Relaxed structures from a DFT study of the aqueous cleavage of the Zn-O bond of Zn(OH)(H2O)2-OGa(OH)2(H2O) (a cluster model of an oxide of In, Ga, Zn or Sn, such as IGZO or ITO) by HF; 3 further explicit waters

They can include metastable forms and fragments. Learned potentials proposed many of the starting structures.

The reactants' complex (1 F, 1 Ga, 16 H, 10 O and 1 Zn atoms, singlet), relaxed in B3LYP-D4 in a continuum of water:
29
pbc="F F F"
O -3.639 -1.472 2.656
Ga -2.003 -0.981 1.972
O -0.849 -2.436 1.979
O -1.124 0.473 2.735
O -2.205 -0.286 0.203
Zn -0.729 0.586 -0.748
O 0.466 -0.735 -1.664
O 0.295 1.449 0.753
O -1.09 2.044 -2.068
F 2.552 0.603 -2.137
O 1.302 -2.188 0.438
O 1.276 2.689 -2.914
O 2.689 0.288 0.493
H -4.257 -0.726 2.674
H -1.31 -3.277 1.844
H 1.312 -0.242 -1.933
H -0.673 0.243 3.561
H 0.765 -1.389 -0.975
H -0.14 1.138 1.606
H 1.226 1.078 0.748
H -0.198 2.355 -2.446
H -1.64 1.785 -2.826
H -2.8 -0.808 -0.356
H 0.504 -2.323 1.029
H 1.721 -3.057 0.347
H 1.832 1.91 -2.604
H 1.63 3.466 -2.454
H 2.746 0.434 -0.487
H 2.339 -0.625 0.573

The products' complex (1 F, 1 Ga, 16 H, 10 O and 1 Zn atoms, singlet), relaxed in B3LYP-D4 in a continuum of water:
29
pbc="F F F"
O 2.064 -0.195 0.21
Ga 2.232 1.631 0.595
O 4.036 2 0.756
O 1.241 2.11 2.116
O 1.346 2.483 -0.812
Zn -1.515 0.387 0.369
O -1.265 1.88 1.679
O -0.298 -1.114 0.957
O -0.747 1.038 -1.367
F -3.307 -0.222 0.197
O -3.379 -2.36 -1.337
O 0.834 -1.005 -2.139
O -0.779 -2.983 -0.932
H 2.835 -0.703 0.503
H 4.184 2.868 1.159
H -1.755 1.778 2.51
H 1.545 1.658 2.917
H -0.27 1.981 1.924
H -0.451 -1.895 0.362
H 0.644 -0.82 0.759
H -0.269 0.271 -1.79
H 0.006 1.687 -1.173
H 1.18 3.418 -0.623
H -4.02 -2.989 -0.972
H -3.428 -1.563 -0.747
H 1.394 -0.758 -1.364
H 0.327 -1.785 -1.826
H -0.633 -3.935 -0.827
H -1.751 -2.864 -1.108

An intermediate (1 F, 1 Ga, 16 H, 10 O and 1 Zn atoms, singlet), relaxed in B3LYP-D4 in a continuum of water:
29
pbc="F F F"
O -0.1 3.045 0.044
Ga 0.932 1.69 0.821
O 0.002 0.812 2.183
O 2.588 2.183 1.455
O 0.998 0.504 -0.646
Zn -0.695 0.017 -1.556
O -1.478 1.867 -1.791
O -1.848 -0.975 -0.227
O -2.622 0.906 1.519
F -0.484 -1.023 -3.134
O 2.092 -1.959 -0.233
O 1.257 -2.937 -2.615
O -0.057 -1.863 1.552
H -0.577 3.576 0.699
H 0.283 1.085 3.069
H 0.023 -0.934 1.883
H 3.053 2.76 0.833
H -2.437 1.925 -1.653
H 0.767 -3.77 -2.544
H -2.284 -0.304 0.37
H -1.696 0.925 1.881
H -3.179 0.591 2.246
H -1.039 2.439 -1.07
H 0.749 -1.995 1.006
H 3.029 -2.148 -0.08
H 1.851 -2.395 -1.093
H 0.578 -2.255 -2.855
H -1.223 -1.449 0.397
H 1.516 -0.317 -0.461
